Relaxed structures: R-3c IrF3(01-12) on R-3m CdCN2(01-12)

3 cells of IrF3(01-12) on 4 of CdCN2(01-12), with [01-1-1] along [01-1-1]; the film is strained by −1.3% and −3.6% in the plane and +1.2% along its normal. The learned potential PET-MAD placed the film on the substrate, for up to three pairs of terminations. DFT then relaxed up to 6 Å on each side of the interface, with the rest of the substrate held and the rest of the film rigid, and the same atoms of each slab alone.

The interface (28 C, 28 Cd, 108 F, 36 Ir and 56 N atoms), relaxed in r2SCAN+rVV10:
256
Lattice="0 5.2726 0 -14.1315 0 0 0 0 53.76" pbc="T T F"
N -12.362 1.879 6.715
N -8.829 1.879 6.715
N -5.296 1.879 6.715
N -1.763 1.879 6.715
C -12.362 0.704 7.027
C -8.829 0.704 7.027
C -5.296 0.704 7.027
C -1.764 0.704 7.027
Cd -14.128 3.27 7.114
Cd -10.595 3.27 7.114
Cd -7.062 3.27 7.114
Cd -3.53 3.27 7.114
N -12.363 4.783 7.365
N -8.83 4.783 7.365
N -5.297 4.783 7.365
N -1.764 4.783 7.365
N -10.6 3.132 9.466
N -7.067 3.132 9.466
N -3.534 3.132 9.466
N -0.001 3.132 9.466
Cd -12.366 4.621 9.803
Cd -8.833 4.621 9.803
Cd -5.3 4.621 9.803
Cd -1.767 4.621 9.803
C -10.599 1.978 9.874
C -7.066 1.978 9.874
C -3.533 1.978 9.874
C 0 1.978 9.874
N -10.598 0.822 10.281
N -7.065 0.822 10.281
N -3.532 0.822 10.281
N 0.001 0.822 10.281
N -12.365 4.309 12.164
N -8.832 4.309 12.164
N -5.299 4.309 12.164
N -1.766 4.309 12.164
Cd -10.599 0.538 12.64
Cd -7.066 0.538 12.64
Cd -3.533 0.538 12.64
Cd 0 0.538 12.64
C -12.365 3.175 12.64
C -8.832 3.175 12.64
C -5.299 3.175 12.64
C -1.766 3.175 12.64
N -12.365 2.04 13.116
N -8.832 2.04 13.116
N -5.299 2.04 13.116
N -1.766 2.04 13.116
N -10.599 0.22 14.985
N -7.066 0.22 14.985
N -3.533 0.22 14.985
N 0 0.22 14.985
Cd -12.365 1.722 15.461
Cd -8.832 1.722 15.461
Cd -5.299 1.722 15.461
Cd -1.766 1.722 15.461
C -10.599 4.358 15.461
C -7.066 4.358 15.461
C -3.533 4.358 15.461
C 0 4.358 15.461
N -10.599 3.224 15.937
N -7.066 3.224 15.937
N -3.533 3.224 15.937
N 0 3.224 15.937
N -12.365 1.403 17.807
N -8.832 1.403 17.807
N -5.299 1.403 17.807
N -1.766 1.403 17.807
C -12.365 0.269 18.282
C -8.832 0.269 18.282
C -5.299 0.269 18.282
C -1.766 0.269 18.282
Cd -10.599 2.905 18.282
Cd -7.066 2.905 18.282
Cd -3.533 2.905 18.282
Cd 0 2.905 18.282
N -12.365 4.407 18.758
N -8.832 4.407 18.758
N -5.299 4.407 18.758
N -1.766 4.407 18.758
N -14.125 2.589 20.548
N -10.568 2.492 20.612
N -3.548 2.658 20.606
N -7.05 2.59 20.686
C -13.998 1.457 21.006
C -3.603 1.497 20.989
Cd -1.681 4.182 21.014
Cd -12.321 3.982 21.128
Cd -8.815 4.074 21.136
Cd -5.314 4.097 21.12
C -10.537 1.417 21.196
C -7.057 1.512 21.274
N -3.644 0.332 21.376
N -13.881 0.332 21.471
N -10.502 0.319 21.761
N -7.065 0.423 21.857
N -1.587 3.981 23.232
N -9.111 3.323 23.315
N -12.409 3.464 23.357
C -1.648 2.763 23.463
N -5.206 3.805 23.534
N -1.686 1.578 23.637
Cd -3.354 0.187 23.654
Cd -14.059 0.089 23.838
Cd -10.463 5.011 23.968
Cd -6.681 0.443 24.126
C -8.947 2.453 24.125
C -12.82 2.703 24.233
C -4.95 2.818 24.186
N -4.71 1.738 24.79
N -8.761 1.482 24.908
N -13.257 1.898 25.052
F -3.187 4.25 25.437
F -7.726 4.26 25.37
F -12.194 4.866 25.41
F -10.855 2.547 26.329
F -5.429 5.096 26.322
F -0.582 5.166 26.323
F -1.462 2.507 26.406
F -9.92 5.037 26.381
F -6.403 2.399 26.485
Ir -4.646 1.581 26.891
Ir -9.225 1.547 26.955
Ir -13.891 1.645 26.979
Ir -2.213 4.213 27.111
Ir -6.971 4.162 27.174
Ir -11.566 4.254 27.16
F -2.968 0.724 27.589
F -3.866 3.264 27.685
F -12.267 0.743 27.762
F -7.641 0.65 27.769
F -8.587 3.234 27.796
F -13.228 3.359 27.759
F -9.96 1.326 28.868
F -5.218 1.355 28.857
F -0.546 1.377 28.862
F -10.714 3.878 28.931
F -6.018 4.024 28.932
F -1.286 4.064 28.908
F -12.24 2.052 30.048
F -7.524 2.054 30.044
F -2.82 2.064 30.018
F -13.159 4.694 30.039
F -8.457 4.686 30.044
F -3.727 4.705 30.007
Ir -13.885 1.154 30.712
Ir -9.171 1.152 30.715
Ir -4.452 1.155 30.707
Ir -11.532 3.779 30.74
Ir -6.819 3.787 30.739
Ir -2.103 3.794 30.719
F -10.809 0.248 31.404
F -6.099 0.248 31.404
F -1.388 0.248 31.404
F -9.895 2.883 31.408
F -5.185 2.883 31.408
F -0.474 2.883 31.408
F -13.055 0.94 32.544
F -8.345 0.94 32.544
F -3.634 0.94 32.544
F -12.355 3.576 32.545
F -7.645 3.576 32.545
F -2.934 3.576 32.545
F -10.803 1.637 33.683
F -6.093 1.637 33.683
F -1.382 1.637 33.683
F -9.895 4.269 33.687
F -5.184 4.269 33.687
F -0.474 4.269 33.687
Ir -13.882 0.725 34.362
Ir -9.171 0.725 34.362
Ir -4.461 0.725 34.362
Ir -11.53 3.364 34.364
Ir -6.819 3.364 34.364
Ir -2.109 3.364 34.364
F -13.164 2.456 35.039
F -8.454 2.456 35.039
F -3.744 2.456 35.039
F -12.251 5.091 35.044
F -7.54 5.091 35.044
F -2.83 5.091 35.044
F -10 0.512 36.181
F -5.29 0.512 36.181
F -0.579 0.512 36.181
F -10.7 3.148 36.18
F -5.989 3.148 36.18
F -1.279 3.148 36.18
F -12.25 1.205 37.323
F -7.539 1.205 37.323
F -2.829 1.205 37.323
F -13.159 3.845 37.319
F -8.448 3.845 37.319
F -3.738 3.845 37.319
Ir -13.885 0.299 38
Ir -9.174 0.299 38
Ir -4.464 0.299 38
Ir -11.527 2.933 37.998
Ir -6.816 2.933 37.998
Ir -2.106 2.933 37.998
F -9.895 2.027 38.68
F -5.185 2.027 38.68
F -0.474 2.027 38.68
F -10.809 4.664 38.676
F -6.099 4.664 38.676
F -1.388 4.664 38.676
F -13.055 0.084 39.816
F -8.345 0.084 39.816
F -3.634 0.084 39.816
F -12.355 2.72 39.817
F -7.645 2.72 39.817
F -2.934 2.72 39.817
F -10.803 0.78 40.955
F -6.093 0.78 40.955
F -1.382 0.78 40.955
F -9.895 3.413 40.959
F -5.184 3.413 40.959
F -0.474 3.413 40.959
Ir -11.534 2.503 41.647
Ir -6.823 2.503 41.647
Ir -2.113 2.503 41.647
Ir -13.884 5.14 41.639
Ir -9.173 5.14 41.639
Ir -4.463 5.14 41.639
F -13.17 1.596 42.322
F -8.46 1.596 42.322
F -3.749 1.596 42.322
F -12.253 4.233 42.328
F -7.543 4.233 42.328
F -2.832 4.233 42.328
F -10.702 2.269 43.467
F -5.992 2.269 43.467
F -1.281 2.269 43.467
F -9.979 4.924 43.457
F -5.269 4.924 43.457
F -0.558 4.924 43.457
F -12.191 0.29 44.622
F -7.481 0.29 44.622
F -2.77 0.29 44.622
F -13.11 2.935 44.617
F -8.399 2.935 44.617
F -3.689 2.935 44.617
Ir -11.451 2.033 45.306
Ir -6.741 2.033 45.306
Ir -2.03 2.033 45.306
Ir -13.821 4.659 45.302
Ir -9.11 4.659 45.302
Ir -4.4 4.659 45.302
F -10.712 3.744 46.024
F -6.002 3.744 46.024
F -1.291 3.744 46.024
F -9.833 1.106 46.058
F -5.122 1.106 46.058
F -0.412 1.106 46.058
F -13.044 4.325 47.013
F -8.333 4.325 47.013
F -3.623 4.325 47.013

The strained slab of R-3c IrF3(01-12) alone (108 F and 36 Ir atoms), relaxed in r2SCAN+rVV10:
144
Lattice="0 5.2726 0 -14.1315 0 0 0 0 35.84" pbc="T T F"
F -12.377 4.52 7.09
F -7.665 4.521 7.09
F -2.955 4.52 7.09
F -10.839 2.491 8.068
F -6.129 2.491 8.068
F -1.418 2.491 8.068
F -9.995 5.144 8.081
F -5.285 5.144 8.08
F -0.574 5.143 8.08
Ir -13.949 1.557 8.808
Ir -9.238 1.557 8.808
Ir -4.528 1.557 8.808
Ir -11.585 4.2 8.802
Ir -6.875 4.2 8.802
Ir -2.164 4.2 8.802
F -12.31 0.643 9.505
F -7.599 0.643 9.505
F -2.889 0.643 9.505
F -13.194 3.271 9.517
F -8.483 3.271 9.517
F -3.772 3.271 9.517
F -9.985 1.339 10.646
F -5.275 1.338 10.646
F -0.564 1.339 10.646
F -10.691 3.957 10.647
F -5.979 3.957 10.648
F -1.269 3.957 10.648
F -12.21 2.022 11.783
F -7.5 2.022 11.783
F -2.789 2.022 11.783
F -13.136 4.663 11.78
F -8.425 4.663 11.781
F -3.715 4.663 11.78
Ir -13.848 1.123 12.455
Ir -9.138 1.123 12.455
Ir -4.427 1.122 12.455
Ir -11.496 3.756 12.458
Ir -6.786 3.756 12.458
Ir -2.075 3.757 12.458
F -10.778 0.214 13.14
F -6.068 0.214 13.14
F -1.357 0.214 13.14
F -9.864 2.85 13.145
F -5.154 2.85 13.145
F -0.443 2.85 13.145
F -13.024 0.907 14.281
F -8.314 0.907 14.281
F -3.603 0.907 14.281
F -12.324 3.543 14.281
F -7.614 3.543 14.281
F -2.903 3.543 14.281
F -10.772 1.603 15.419
F -6.062 1.603 15.419
F -1.351 1.603 15.419
F -9.864 4.236 15.423
F -5.153 4.236 15.423
F -0.443 4.236 15.423
Ir -13.851 0.692 16.099
Ir -9.14 0.692 16.099
Ir -4.43 0.692 16.099
Ir -11.499 3.33 16.1
Ir -6.788 3.33 16.1
Ir -2.078 3.33 16.1
F -13.133 2.423 16.776
F -8.423 2.423 16.776
F -3.712 2.423 16.776
F -12.22 5.058 16.78
F -7.509 5.058 16.78
F -2.799 5.058 16.78
F -9.969 0.479 17.917
F -5.259 0.479 17.917
F -0.548 0.479 17.917
F -10.669 3.115 17.917
F -5.958 3.115 17.917
F -1.248 3.115 17.917
F -12.219 1.172 19.059
F -7.508 1.172 19.059
F -2.798 1.172 19.059
F -13.128 3.812 19.055
F -8.417 3.812 19.055
F -3.707 3.812 19.055
Ir -13.854 0.266 19.736
Ir -9.143 0.266 19.736
Ir -4.433 0.266 19.736
Ir -11.496 2.9 19.735
Ir -6.785 2.9 19.735
Ir -2.075 2.9 19.735
F -9.864 1.994 20.417
F -5.154 1.994 20.417
F -0.443 1.994 20.417
F -10.778 4.631 20.412
F -6.068 4.631 20.412
F -1.357 4.631 20.412
F -13.024 0.051 21.553
F -8.314 0.051 21.553
F -3.603 0.051 21.553
F -12.324 2.687 21.553
F -7.614 2.687 21.553
F -2.903 2.687 21.553
F -10.772 0.747 22.692
F -6.062 0.747 22.692
F -1.351 0.747 22.692
F -9.864 3.38 22.696
F -5.153 3.38 22.696
F -0.443 3.38 22.696
Ir -11.503 2.47 23.384
Ir -6.792 2.47 23.384
Ir -2.082 2.47 23.384
Ir -13.853 5.107 23.376
Ir -9.142 5.107 23.376
Ir -4.432 5.107 23.376
F -13.139 1.563 24.058
F -8.428 1.563 24.058
F -3.718 1.563 24.058
F -12.222 4.2 24.064
F -7.512 4.2 24.064
F -2.801 4.2 24.064
F -10.671 2.236 25.204
F -5.961 2.236 25.204
F -1.25 2.236 25.204
F -9.948 4.891 25.193
F -5.238 4.891 25.193
F -0.527 4.891 25.193
F -12.16 0.257 26.359
F -7.45 0.257 26.359
F -2.739 0.257 26.359
F -13.079 2.902 26.353
F -8.368 2.902 26.353
F -3.658 2.902 26.353
Ir -11.42 2 27.042
Ir -6.71 2 27.042
Ir -1.999 2 27.042
Ir -13.79 4.626 27.038
Ir -9.079 4.626 27.038
Ir -4.369 4.626 27.038
F -9.802 1.073 27.794
F -5.091 1.073 27.794
F -0.381 1.073 27.794
F -10.681 3.711 27.76
F -5.971 3.711 27.76
F -1.26 3.711 27.76
F -13.013 4.292 28.749
F -8.302 4.292 28.749
F -3.592 4.292 28.749
